Relaxed structures from a DFT study of these cases:
- a regular Si-Si bond with added 2 F near the interface of SiO2 on Si(001)
- a regular Si-Si bond near the interface of SiO2 on Si(001)

They can include metastable forms and reference structures, such as a clean host or a free molecule. Learned potentials proposed many of the starting structures, and made any amorphous part.

A periodic cell (F2H6O86Si166), relaxed in HSE06:
260
Lattice="12.1738 0 0 0 12.1738 0 -0.3008 0.1299 29.8115" pbc="T T T"
O 1.059 8.298 0.015
O 3.793 1.346 0.24
O 5.834 6.079 0.221
Si 9.407 11.241 0.164
Si 2.531 8.959 0.397
O 10.388 9.991 0.431
Si 2.234 0.914 0.541
Si 11.846 7.589 0.603
Si 5.275 1.878 0.696
Si 4.352 5.535 0.715
Si 7.132 10.572 0.662
Si 9.529 3.221 0.846
Si 11.887 3.873 0.75
Si 7.249 6.679 0.797
O 9.96 0.177 1.187
Si 2.312 10.972 1.679
Si 3.482 7.354 1.892
Si 10.898 9.334 1.862
Si 6.1 0.067 1.952
Si 1.091 2.409 1.969
Si 8.396 4.957 1.951
Si 12.108 5.823 2.025
Si 7.126 8.64 2.049
Si 4.785 3.696 2.071
Si 9.652 1.383 2.254
Si 0.48 10.376 3.133
Si 4.149 11.552 3.16
Si 2.894 3.115 3.333
Si 1.737 6.635 3.314
Si 5.264 8.021 3.327
Si 9.043 9.075 3.338
Si 6.626 4.294 3.373
Si 10.203 5.548 3.361
Si 7.785 0.69 3.456
Si 11.561 1.794 3.482
Si 3.521 1.205 4.578
Si 1.088 8.548 4.566
Si 10.851 3.694 4.699
Si 2.357 4.9 4.743
Si 5.973 6.165 4.655
Si 4.7 9.821 4.68
Si 8.435 10.953 4.672
Si 12.097 12.082 4.705
Si 7.181 2.5 4.781
Si 9.627 7.323 4.766
Si 1.746 0.588 6.015
Si 5.314 1.836 6.02
Si 11.491 7.96 6.032
Si 2.884 9.156 6.005
Si 6.58 10.364 6.016
Si 9.042 3.074 6.08
Si 0.499 4.307 6.053
Si 4.189 5.513 6.056
Si 7.779 6.725 6.068
Si 10.244 11.549 6.053
Si 9.649 1.226 7.394
Si 1.113 2.443 7.36
Si 4.758 3.664 7.395
Si 8.41 4.897 7.422
Si 12.083 6.131 7.402
Si 3.545 7.345 7.386
Si 7.182 8.553 7.412
Si 10.85 9.747 7.425
Si 2.321 10.964 7.402
Si 5.973 12.196 7.377
Si 7.806 0.635 8.733
Si 11.47 1.853 8.742
Si 2.929 3.066 8.736
Si 4.154 11.571 8.744
Si 6.582 4.264 8.765
Si 10.252 5.516 8.754
Si 1.734 6.718 8.756
Si 5.367 7.933 8.77
Si 9.017 9.137 8.777
Si 0.497 10.387 8.77
Si -0.102 0.051 10.119
Si 3.541 1.239 10.091
Si 7.218 2.452 10.115
Si 10.879 3.686 10.107
Si 2.351 4.887 10.111
Si 5.968 6.087 10.133
Si 9.617 7.299 10.138
Si 1.102 8.542 10.096
Si 4.766 9.764 10.114
Si 8.414 10.993 10.1
Si 5.374 1.839 11.441
Si 2.929 9.134 11.439
Si 1.724 0.655 11.478
Si 9.046 3.096 11.467
Si 0.548 4.267 11.473
Si 4.15 5.486 11.515
Si 7.796 6.67 11.507
Si 11.459 7.918 11.46
Si 6.591 10.393 11.459
Si 10.236 11.62 11.456
Si 9.661 1.29 12.82
Si 4.792 3.63 12.842
Si -0.051 6.093 12.808
Si 3.514 7.341 12.844
Si 7.172 8.544 12.781
Si 10.817 9.763 12.766
Si 2.312 10.957 12.763
Si 5.979 12.22 12.825
Si 1.167 2.475 12.892
Si 8.428 4.857 12.917
Si 8.975 9.193 14.112
Si 0.487 10.318 14.089
Si 4.122 11.551 14.12
Si 7.812 0.746 14.159
Si 11.477 1.887 14.211
Si 10.341 5.499 14.183
Si 1.723 6.689 14.243
Si 5.355 7.976 14.153
Si 3.038 3.003 14.278
Si 6.56 4.219 14.275
Si 9.714 7.397 15.424
Si 8.358 11.062 15.428
Si -0.111 12.142 15.425
Si 5.961 6.163 15.477
Si 4.757 9.783 15.533
Si 3.577 1.093 15.62
Si 10.905 3.696 15.633
Si 2.499 4.885 15.59
Si 1.045 8.538 15.554
Si 7.132 2.39 15.747
Si 7.93 6.597 16.632
Si 10.268 11.418 16.721
Si 1.77 0.096 16.811
Si 2.827 9.347 16.816
Si 6.423 10.931 16.756
Si 8.867 3.559 16.89
Si 0.676 4.3 16.904
Si 11.249 8.446 16.882
Si 5.52 1.045 16.995
Si 4.298 5.569 17.009
O 8.275 5.071 17.108
O 10.72 9.936 17.248
O 2.316 10.812 17.318
O 0.379 5.763 17.55
H 4.791 4.34 17.698
H 10.022 0.123 17.894
O 7.837 7.64 17.882
O 1.28 0.765 18.211
O 1.047 3.342 18.174
O 3.081 8.412 18.152
O 6.859 10.162 18.15
O 9.184 3.124 18.437
O 11.366 7.825 18.389
Si 4.152 7.293 18.656
Si 11.72 6.318 18.813
Si 7.025 8.686 18.794
Si 1.59 2.1 19.049
O 10.374 5.458 18.967
O 5.545 8.067 18.959
Si 4.609 1.356 19.214
O 3.201 2.205 19.245
Si 9.662 4.159 19.599
O 4.319 12.046 19.833
O 0.462 6.249 20.122
O 3.737 6.71 20.138
O 5.647 2.133 20.188
O 7.848 8.848 20.17
O 0.788 1.994 20.452
O 10.755 3.403 20.474
O 8.434 4.683 20.478
H 2.154 11.027 20.681
O 6.104 5.757 20.826
O 8.034 1.5 21.089
H 2.375 7.966 21.069
O 8.707 11.174 21.133
Si 3.497 11.417 21.106
O 10.606 0.871 21.159
Si 11.537 2.206 21.187
Si 4.722 6.367 21.402
Si 6.579 2.048 21.507
Si 8.159 9.702 21.507
Si 7.292 4.951 21.561
Si 0.547 6.868 21.608
Si 9.122 0.455 21.67
O 1.654 8.035 21.699
O 4.276 10.132 21.698
O 11.276 7.477 21.968
O 6.74 3.535 22.113
O 5.046 7.713 22.215
O 3.409 0.367 22.268
O 4.038 5.25 22.34
O 6.783 9.766 22.337
O 9.291 9.045 22.428
O 5.914 1.095 22.642
O 0.852 5.636 22.609
Si 5.277 9.261 22.602
O 11.752 2.68 22.715
O 7.775 5.834 22.829
Si 10.451 8.2 23.135
Si 4.406 1.165 23.249
O 3.965 2.71 23.207
O 9.037 0.54 23.288
O 9.979 4.614 23.262
Si 3.92 4.256 23.612
Si 11.004 3.529 23.872
Si 8.962 5.684 23.92
O 11.499 9.088 24.012
O 9.73 7.097 24.097
Si 1.114 5.301 24.159
O 5.025 9.437 24.196
O 2.496 4.508 24.311
O 11.346 0.341 24.411
Si 9.862 0.95 24.607
O 4.357 0.509 24.737
O -0.048 4.319 24.721
O 5.071 4.556 24.713
O 10.085 2.543 24.768
O 1.806 12.178 24.877
O 1.179 6.683 24.978
O 4.941 7.083 25.234
O 8.415 5.159 25.344
Si 5.537 8.563 25.465
O 7.165 8.574 25.508
Si 0.322 12.283 25.504
Si 11.358 9.489 25.585
O 9.749 9.699 25.658
Si 3.156 0.17 25.77
O 9.115 0.406 25.919
Si 5.001 5.631 25.923
O -0.062 10.827 26.11
Si 1.189 7.429 26.407
Si 8.393 9.186 26.372
O 0.376 1.387 26.527
O -0.168 8.323 26.512
O 2.404 8.499 26.459
O 3.294 11.03 26.695
O 2.966 1.425 26.784
Si 7.753 4.907 26.799
O 3.711 5.291 26.814
O 6.319 5.637 26.844
F 10.797 6.153 26.861
O 4.924 9.089 26.874
O 7.768 10.537 27.023
O 7.41 3.36 27.104
Si 3.396 9.509 27.233
Si 8.403 12.013 27.24
O 8.963 8.022 27.312
Si 1.593 1.975 27.459
O 1.406 6.271 27.539
O 1.762 3.595 27.6
O 7.265 0.866 27.752
Si 2.468 5.059 27.806
Si 9.752 6.753 27.886
O 8.726 5.485 27.966
Si 7.256 2.364 28.365
O 9.445 11.866 28.465
O 3.073 9.394 28.825
O 1.263 1.264 28.881
O 5.871 2.488 29.211
H -0.159 4.267 29.166
O 10.561 7.179 29.21
H 6.053 10.452 29.234
O 8.52 2.682 29.324
O 3.061 5.198 29.308
F 7.67 7.385 29.313
